Relaxed structures from a DFT study of these cases:
- the reaction Hf* + F* + H2(g) → HfH* + HF(g) at a top Hf atom (originally bonded to 6 F) on amorphous HfF4
- the reaction HfH* + 3 F* → Hf vacancy + HfHF3(g) at a top Hf atom (originally bonded to 6 F) on amorphous HfF4
- the reaction Hf* + 4 F* → Hf vacancy + HfF4(g) at a top Hf atom (originally bonded to 6 F) on amorphous HfF4
- the reaction Hf* + 4 F* + H2(g) → Hf vacancy + HfHF3(g) + HF(g) at a top Hf atom (originally bonded to 6 F) on amorphous HfF4
- the reaction Hf* + F* + SiH4(g) → HfH* + SiH3F(g) at a top Hf atom (originally bonded to 6 F) on amorphous HfF4
- the reaction Hf* + 4 F* + SiH4(g) → Hf vacancy + HfHF3(g) + SiH3F(g) at a top Hf atom (originally bonded to 6 F) on amorphous HfF4
- a top Hf atom (originally bonded to 6 F) carrying 1 H (the surface has 1 F fewer) on amorphous HfF4

They can include metastable forms and reference structures, such as a clean host or a free molecule. Learned potentials proposed many of the starting structures, and made any amorphous part.

A slab (F83HHf21), relaxed in r2SCAN+rVV10 with the first 41 atoms held:
105
Lattice="11.8 0 0 0 11.8 0 0 0 30" pbc="T T F"
F 5.717 9.584 6
F 1.492 7.548 6.907
F 9.397 2.659 7.144
F 1.214 11.111 7.293
F 5.964 4.958 7.647
F 2.848 3.16 7.697
F 9.274 11.02 7.718
F 5.382 11.571 7.737
F 3.58 6.214 7.822
F 3.494 8.928 7.803
Hf 5.394 9.531 7.841
F 5.854 7.575 8.051
F 11.416 1.073 8.326
F 5.754 2.096 8.572
F 0.294 3.442 8.555
F 7.288 9.639 8.612
F 8.407 6.707 8.658
Hf 2.073 7.484 8.687
Hf 10.201 2.698 8.822
F 10.072 4.825 8.817
F 11.653 7.276 8.796
F 3.118 0.094 8.944
F 1.584 5.478 9.087
Hf 5.205 5.897 9.073
Hf 1.021 11.507 9.11
F 1.482 9.423 9.271
Hf 2.189 3.504 9.42
Hf 8.826 10.73 9.517
Hf 5.036 0.693 9.615
F 9.318 0.978 9.594
F 9.474 8.8 9.646
Hf 9.971 6.732 9.745
F 4.931 10.3 9.732
F 11.016 10.793 9.744
F 8.427 3.249 9.844
F 3.878 7.447 9.807
F 1.375 1.622 9.867
F 7.02 11.754 9.894
F 3.743 4.77 10.005
F 3.712 2.307 10.123
F 6.196 4.356 10.172
F 6.274 6.848 10.53
F 10.861 2.77 10.878
F 1.662 7.32 10.865
F 10.918 5.333 11.001
F 1.716 11.215 11.13
F 6.027 1.934 11.17
F 11.097 7.787 11.215
F 1.29 3.799 11.307
F 8.683 6.651 11.326
F 4.143 0.242 11.478
Hf 7.346 3.411 11.543
F 7.395 8.915 11.52
F 9.025 11.048 11.602
F 8.418 1.663 12.019
F 11.292 0.397 12.125
F 9.157 4.101 12.23
F 6.876 5.185 12.376
Hf 11.337 3.984 12.483
Hf 6.971 7.297 12.491
F 2.285 9.226 12.504
F 4.932 7.182 12.641
Hf 0.788 7.768 12.624
F 0.638 5.702 12.829
F 11.558 9.565 12.828
Hf 2.881 11.149 12.792
F 4.624 10.096 12.864
Hf 9.673 0.489 13.121
F 2.369 1.349 13.061
F 4.185 4.463 13.292
F 10.515 2.384 13.458
F 6.801 2.966 13.506
F 2.513 6.94 13.544
F 10.834 7.311 13.595
F 1.109 3.375 13.746
F 4.617 1.527 13.796
F 8.458 6.994 13.843
F 6.677 8.835 13.916
F 6.543 11.556 13.952
F 9.475 10.433 14.051
F 1.275 11.032 14.09
F 10.493 4.856 14.237
Hf 3.088 2.904 14.322
Hf 4.168 6.277 14.516
F 6.139 6.256 14.462
F 8.375 1.223 14.619
F 0.91 8.493 14.688
F 10.944 0.28 14.782
F 3.587 11.035 14.779
F 4.245 8.403 14.869
Hf 5.425 10.085 14.899
Hf 11.403 10.067 14.909
Hf 6.375 1.67 15.051
F 2.78 4.751 15.158
Hf 9.963 6.509 15.32
F 4.899 3.117 15.462
F 10.17 8.533 15.686
F 2.497 1.964 15.821
F 5.523 0.14 16.066
H 8.46 5.928 16.176
F 4.267 6.355 16.387
F 6.221 9.467 16.486
F 7.121 2.351 16.623
F 11.265 6.119 16.61
F 0.145 10.372 16.674

A slab (F83HHf21), relaxed in r2SCAN+rVV10 with the first 41 atoms held:
105
Lattice="11.8 0 0 0 11.8 0 0 0 30" pbc="T T F"
F 5.717 9.584 6
F 1.492 7.548 6.907
F 9.397 2.659 7.144
F 1.214 11.111 7.293
F 5.964 4.958 7.647
F 2.848 3.16 7.697
F 9.274 11.02 7.718
F 5.382 11.571 7.737
F 3.58 6.214 7.822
F 3.494 8.928 7.803
Hf 5.394 9.531 7.841
F 5.854 7.575 8.051
F 11.416 1.073 8.326
F 5.754 2.096 8.572
F 0.294 3.442 8.555
F 7.288 9.639 8.612
F 8.407 6.707 8.658
Hf 2.073 7.484 8.687
Hf 10.201 2.698 8.822
F 10.072 4.825 8.817
F 11.653 7.276 8.796
F 3.118 0.094 8.944
F 1.584 5.478 9.087
Hf 5.205 5.897 9.073
Hf 1.021 11.507 9.11
F 1.482 9.423 9.271
Hf 2.189 3.504 9.42
Hf 8.826 10.73 9.517
Hf 5.036 0.693 9.615
F 9.318 0.978 9.594
F 9.474 8.8 9.646
Hf 9.971 6.732 9.745
F 4.931 10.3 9.732
F 11.016 10.793 9.744
F 8.427 3.249 9.844
F 3.878 7.447 9.807
F 1.375 1.622 9.867
F 7.02 11.754 9.894
F 3.743 4.77 10.005
F 3.712 2.307 10.123
F 6.196 4.356 10.172
F 6.295 6.842 10.517
F 10.872 2.772 10.875
F 1.667 7.312 10.876
F 10.932 5.341 10.998
F 1.716 11.212 11.133
F 6.02 1.929 11.17
F 11.108 7.797 11.202
F 1.295 3.818 11.31
F 8.706 6.662 11.348
F 4.139 0.238 11.479
Hf 7.34 3.409 11.538
F 7.417 8.92 11.525
F 9.034 11.055 11.595
F 8.409 1.659 12.015
F 11.298 0.409 12.123
F 9.155 4.09 12.188
F 6.893 5.188 12.373
Hf 11.331 3.989 12.482
Hf 6.99 7.3 12.492
F 2.281 9.221 12.51
F 4.94 7.178 12.63
Hf 0.779 7.767 12.626
F 11.555 9.572 12.819
Hf 2.88 11.143 12.795
F 0.611 5.714 12.868
F 4.628 10.087 12.861
Hf 9.675 0.499 13.112
F 2.366 1.343 13.069
F 4.212 4.459 13.286
F 10.508 2.393 13.46
F 6.803 2.972 13.506
F 2.52 6.941 13.543
F 10.769 7.338 13.559
F 1.104 3.378 13.745
F 4.618 1.53 13.792
H 8.419 6.985 13.773
F 6.717 8.833 13.919
F 6.545 11.56 13.938
F 9.462 10.45 14.031
F 1.28 11.016 14.102
F 10.393 4.87 14.175
Hf 3.089 2.908 14.32
F 6.18 6.297 14.436
Hf 4.19 6.277 14.491
F 8.376 1.226 14.615
F 0.872 8.475 14.68
F 10.945 0.28 14.776
F 3.601 11.031 14.778
F 4.265 8.399 14.864
Hf 5.442 10.082 14.89
Hf 11.381 10.064 14.9
Hf 6.376 1.67 15.046
F 2.791 4.759 15.14
Hf 9.848 6.549 15.23
F 4.898 3.114 15.462
F 10.077 8.569 15.635
F 2.498 1.972 15.82
F 5.537 0.133 16.061
F 8.399 5.952 16.264
F 11.355 6.237 16.321
F 4.323 6.332 16.361
F 6.242 9.465 16.474
F 7.122 2.357 16.615
F 0.109 10.34 16.674

A slab (F83HHf21), relaxed in r2SCAN+rVV10 with the first 41 atoms held:
105
Lattice="11.8 0 0 0 11.8 0 0 0 30" pbc="T T F"
F 5.717 9.584 6
F 1.492 7.548 6.907
F 9.397 2.659 7.144
F 1.214 11.111 7.293
F 5.964 4.958 7.647
F 2.848 3.16 7.697
F 9.274 11.02 7.718
F 5.382 11.571 7.737
F 3.58 6.214 7.822
F 3.494 8.928 7.803
Hf 5.394 9.531 7.841
F 5.854 7.575 8.051
F 11.416 1.073 8.326
F 5.754 2.096 8.572
F 0.294 3.442 8.555
F 7.288 9.639 8.612
F 8.407 6.707 8.658
Hf 2.073 7.484 8.687
Hf 10.201 2.698 8.822
F 10.072 4.825 8.817
F 11.653 7.276 8.796
F 3.118 0.094 8.944
F 1.584 5.478 9.087
Hf 5.205 5.897 9.073
Hf 1.021 11.507 9.11
F 1.482 9.423 9.271
Hf 2.189 3.504 9.42
Hf 8.826 10.73 9.517
Hf 5.036 0.693 9.615
F 9.318 0.978 9.594
F 9.474 8.8 9.646
Hf 9.971 6.732 9.745
F 4.931 10.3 9.732
F 11.016 10.793 9.744
F 8.427 3.249 9.844
F 3.878 7.447 9.807
F 1.375 1.622 9.867
F 7.02 11.754 9.894
F 3.743 4.77 10.005
F 3.712 2.307 10.123
F 6.196 4.356 10.172
F 6.272 6.849 10.531
F 10.86 2.774 10.879
F 1.661 7.324 10.862
F 10.906 5.328 10.997
F 1.722 11.217 11.131
F 6.023 1.928 11.168
F 11.091 7.773 11.233
F 1.285 3.812 11.306
F 8.678 6.648 11.327
F 4.151 0.24 11.474
Hf 7.342 3.404 11.542
F 7.393 8.91 11.527
F 9.024 11.043 11.602
F 8.414 1.655 12.02
F 11.287 0.41 12.112
F 9.146 4.093 12.22
F 6.87 5.177 12.38
Hf 11.326 3.99 12.487
Hf 6.971 7.288 12.486
F 2.319 9.229 12.492
Hf 0.806 7.781 12.627
F 4.94 7.161 12.652
F 0.6 5.72 12.835
F 11.597 9.59 12.802
Hf 2.892 11.155 12.791
F 4.644 10.105 12.867
F 2.372 1.369 13.024
Hf 9.676 0.484 13.119
F 4.178 4.447 13.286
F 10.507 2.386 13.461
F 6.785 2.948 13.502
F 2.518 6.918 13.529
F 10.862 7.393 13.643
F 1.1 3.384 13.747
F 4.603 1.477 13.806
F 8.455 6.95 13.85
F 6.682 8.807 13.926
F 9.5 10.413 14.037
F 6.559 11.53 13.966
F 1.276 11.079 14.066
F 10.425 4.875 14.214
Hf 3.081 2.892 14.312
F 6.136 6.223 14.489
Hf 4.163 6.259 14.526
F 8.373 1.217 14.616
F 0.985 8.556 14.664
F 10.938 0.278 14.781
F 3.573 10.992 14.787
F 4.245 8.382 14.864
Hf 5.421 10.065 14.904
Hf 11.43 10.068 14.9
Hf 6.37 1.645 15.046
F 2.789 4.731 15.168
Hf 9.984 6.539 15.325
F 4.895 3.095 15.447
F 10.197 8.549 15.739
F 2.485 1.942 15.803
F 5.512 0.117 16.066
H 11.636 6.28 16.069
F 4.251 6.352 16.398
F 6.221 9.441 16.486
F 7.108 2.329 16.621
F 8.805 5.911 16.638
F 0.189 10.402 16.653

A slab (F83HHf21), relaxed in r2SCAN+rVV10 with the first 41 atoms held:
105
Lattice="11.8 0 0 0 11.8 0 0 0 30" pbc="T T F"
F 5.717 9.584 6
F 1.492 7.548 6.907
F 9.397 2.659 7.144
F 1.214 11.111 7.293
F 5.964 4.958 7.647
F 2.848 3.16 7.697
F 9.274 11.02 7.718
F 5.382 11.571 7.737
F 3.58 6.214 7.822
F 3.494 8.928 7.803
Hf 5.394 9.531 7.841
F 5.854 7.575 8.051
F 11.416 1.073 8.326
F 5.754 2.096 8.572
F 0.294 3.442 8.555
F 7.288 9.639 8.612
F 8.407 6.707 8.658
Hf 2.073 7.484 8.687
Hf 10.201 2.698 8.822
F 10.072 4.825 8.817
F 11.653 7.276 8.796
F 3.118 0.094 8.944
F 1.584 5.478 9.087
Hf 5.205 5.897 9.073
Hf 1.021 11.507 9.11
F 1.482 9.423 9.271
Hf 2.189 3.504 9.42
Hf 8.826 10.73 9.517
Hf 5.036 0.693 9.615
F 9.318 0.978 9.594
F 9.474 8.8 9.646
Hf 9.971 6.732 9.745
F 4.931 10.3 9.732
F 11.016 10.793 9.744
F 8.427 3.249 9.844
F 3.878 7.447 9.807
F 1.375 1.622 9.867
F 7.02 11.754 9.894
F 3.743 4.77 10.005
F 3.712 2.307 10.123
F 6.196 4.356 10.172
F 6.262 6.869 10.532
F 10.846 2.775 10.879
F 1.665 7.301 10.86
F 10.913 5.345 11.009
F 1.713 11.207 11.131
F 6.027 1.934 11.165
F 11.111 7.799 11.184
F 1.289 3.815 11.303
F 8.702 6.67 11.347
F 7.412 8.948 11.449
F 4.142 0.225 11.476
Hf 7.338 3.418 11.555
F 9.033 11.059 11.603
F 8.414 1.671 12.027
F 11.291 0.427 12.136
F 9.143 4.111 12.224
F 6.869 5.206 12.399
Hf 7.007 7.334 12.428
Hf 11.326 3.983 12.491
F 2.282 9.21 12.488
Hf 0.787 7.744 12.617
F 5.056 7.068 12.815
F 11.552 9.55 12.816
Hf 2.884 11.124 12.793
F 0.622 5.692 12.871
F 4.636 10.063 12.851
F 2.335 1.313 13.046
Hf 9.67 0.495 13.131
F 4.042 4.405 13.301
F 10.483 2.41 13.49
F 6.768 2.955 13.503
F 2.539 6.925 13.49
F 10.762 7.298 13.512
F 4.589 1.467 13.794
F 1.076 3.354 13.753
F 8.331 6.859 13.91
F 6.726 8.813 13.876
F 6.548 11.541 13.927
F 9.465 10.424 14.042
H 10.429 4.882 14.071
F 1.278 10.989 14.097
Hf 3.052 2.844 14.328
F 8.364 1.217 14.62
Hf 4.065 6.221 14.666
F 0.887 8.448 14.659
F 10.945 0.257 14.778
F 3.596 10.981 14.774
F 5.934 5.858 14.855
F 4.31 8.375 14.88
Hf 11.386 10.032 14.897
Hf 5.451 10.059 14.881
Hf 6.354 1.646 15.046
Hf 9.976 6.423 15.217
F 2.759 4.65 15.264
F 4.859 3.043 15.474
F 10.158 8.47 15.635
F 2.453 1.875 15.813
F 11.631 6.073 16.037
F 5.527 0.092 16.054
F 8.741 5.593 16.363
F 6.342 9.446 16.421
F 3.792 6.547 16.495
F 7.092 2.31 16.627
F 0.109 10.323 16.669
